Relaxed structures: P63/mmc Ru(10-11) on P4/mmm MnPt(101)

4 cells of Ru(10-11) on 2 of MnPt(101), with [1-210] along [1-1-1]; the film is strained by +2.3% and −2.9% in the plane and +0.5% along its normal. The learned potential PET-MAD placed the film on the substrate, for up to three pairs of terminations. DFT then relaxed up to 6 Å on each side of the interface, with the rest of the substrate held and the rest of the film rigid, and the same atoms of each slab alone.

The interface (Mn24Pt24Ru48), relaxed in r2SCAN+rVV10:
96
Lattice="5.4112 0 0 -0.4904 9.639 0 0 0 38.4" pbc="T T F"
Mn 0.495 0.303 7.348
Pt 3.2 0.303 7.348
Pt 1.725 2.713 7.348
Mn 4.431 2.713 7.348
Pt 0.249 5.122 7.348
Mn 2.955 5.122 7.348
Mn 1.48 7.532 7.348
Pt 4.185 7.532 7.348
Mn 1.97 1.206 9.582
Pt 4.676 1.206 9.582
Mn 0.495 3.616 9.582
Pt 3.2 3.616 9.582
Pt 1.725 6.026 9.582
Mn 4.431 6.026 9.582
Pt 0.25 8.435 9.582
Mn 2.955 8.435 9.582
Pt 0.74 2.11 11.816
Mn 3.445 2.11 11.816
Mn 1.97 4.519 11.816
Pt 4.676 4.519 11.816
Mn 0.495 6.929 11.816
Pt 3.2 6.929 11.816
Pt 1.725 9.339 11.816
Mn 4.431 9.339 11.816
Pt 2.213 2.994 14.034
Mn 4.928 2.992 14.036
Pt 0.735 5.421 14.031
Mn 3.441 5.42 14.028
Mn 0.984 0.592 14.062
Pt 3.684 0.595 14.061
Mn 1.958 7.84 14.056
Pt 4.665 7.836 14.058
Mn 0.983 3.907 16.222
Pt 3.682 3.885 16.215
Pt 2.213 6.319 16.248
Mn 2.451 1.47 16.32
Pt 5.152 1.482 16.295
Mn 4.917 6.317 16.254
Pt 0.712 8.724 16.326
Mn 3.423 8.74 16.328
Pt 5.146 4.763 18.395
Mn 3.899 2.442 18.503
Pt 1.205 2.457 18.459
Mn 2.461 4.765 18.451
Mn 1.006 7.184 18.515
Pt 3.693 7.166 18.477
Pt 2.195 9.597 18.629
Mn 4.911 9.599 18.665
Ru 2.354 6.106 20.643
Ru 5.054 6.11 20.616
Ru 1.285 1.204 20.708
Ru 4.014 1.194 20.669
Ru 2.553 3.442 20.851
Ru -0.14 3.459 20.879
Ru 0.944 8.298 20.941
Ru 3.663 8.277 20.934
Ru 5.393 0.149 22.639
Ru 2.69 0.163 22.646
Ru 3.789 4.95 22.576
Ru 1.087 4.97 22.579
Ru 1.229 2.406 22.947
Ru 3.952 2.402 22.936
Ru 2.335 7.216 22.971
Ru 5.037 7.209 22.968
Ru 2.505 3.852 24.677
Ru 5.202 3.851 24.677
Ru 0.906 8.667 24.689
Ru 3.614 8.657 24.7
Ru -0.055 1.259 25.023
Ru 2.655 1.257 25.032
Ru 1.057 6.067 25.017
Ru 3.76 6.066 25.02
Ru 1.208 2.725 26.727
Ru 3.914 2.725 26.727
Ru 2.316 7.545 26.727
Ru 5.021 7.545 26.727
Ru 1.352 0.135 27.064
Ru 4.058 0.135 27.064
Ru -0.245 4.954 27.064
Ru 2.46 4.954 27.064
Ru 2.609 1.61 28.82
Ru 5.314 1.61 28.82
Ru 1.011 6.43 28.82
Ru 3.716 6.43 28.82
Ru 1.166 3.832 29.119
Ru 3.872 3.832 29.119
Ru -0.432 8.652 29.119
Ru 2.274 8.652 29.119
Ru 1.289 0.55 30.809
Ru 3.995 0.55 30.809
Ru 2.397 5.37 30.809
Ru 5.102 5.37 30.809
Ru -0.138 2.757 31.088
Ru 2.568 2.757 31.088
Ru 0.97 7.577 31.088
Ru 3.675 7.577 31.088

The strained slab of P63/mmc Ru(10-11) alone (Ru48), relaxed in r2SCAN+rVV10:
48
Lattice="5.4112 0 0 -0.4904 9.639 0 0 0 24" pbc="T T F"
Ru 1.244 1.281 6.793
Ru 3.95 1.281 6.793
Ru 2.351 6.1 6.793
Ru 5.057 6.1 6.793
Ru -0.15 3.475 7.081
Ru 2.556 3.475 7.081
Ru 0.958 8.294 7.081
Ru 3.664 8.294 7.081
Ru 2.666 0.18 8.746
Ru 5.372 0.18 8.746
Ru 1.068 4.999 8.746
Ru 3.774 4.999 8.746
Ru 1.226 2.397 9.053
Ru 3.932 2.397 9.053
Ru 2.333 7.217 9.053
Ru 5.039 7.217 9.053
Ru 2.487 3.863 10.809
Ru 5.193 3.863 10.809
Ru 0.889 8.682 10.809
Ru 3.595 8.682 10.809
Ru 2.64 1.27 11.149
Ru 5.346 1.27 11.149
Ru 1.042 6.09 11.149
Ru 3.748 6.09 11.149
Ru 1.196 2.737 12.851
Ru 3.901 2.737 12.851
Ru 2.303 7.557 12.851
Ru 5.009 7.557 12.851
Ru 1.34 0.147 13.187
Ru 4.045 0.147 13.187
Ru 2.447 4.966 13.187
Ru 5.153 4.966 13.187
Ru 2.596 1.622 14.944
Ru 5.302 1.622 14.944
Ru 0.998 6.442 14.944
Ru 3.704 6.442 14.944
Ru 1.153 3.844 15.243
Ru 3.859 3.844 15.243
Ru 2.261 8.663 15.243
Ru 4.966 8.663 15.243
Ru 1.276 0.562 16.933
Ru 3.982 0.562 16.933
Ru 2.384 5.381 16.933
Ru 5.09 5.381 16.933
Ru 2.555 2.769 17.212
Ru 5.261 2.769 17.212
Ru 0.957 7.588 17.212
Ru 3.663 7.588 17.212
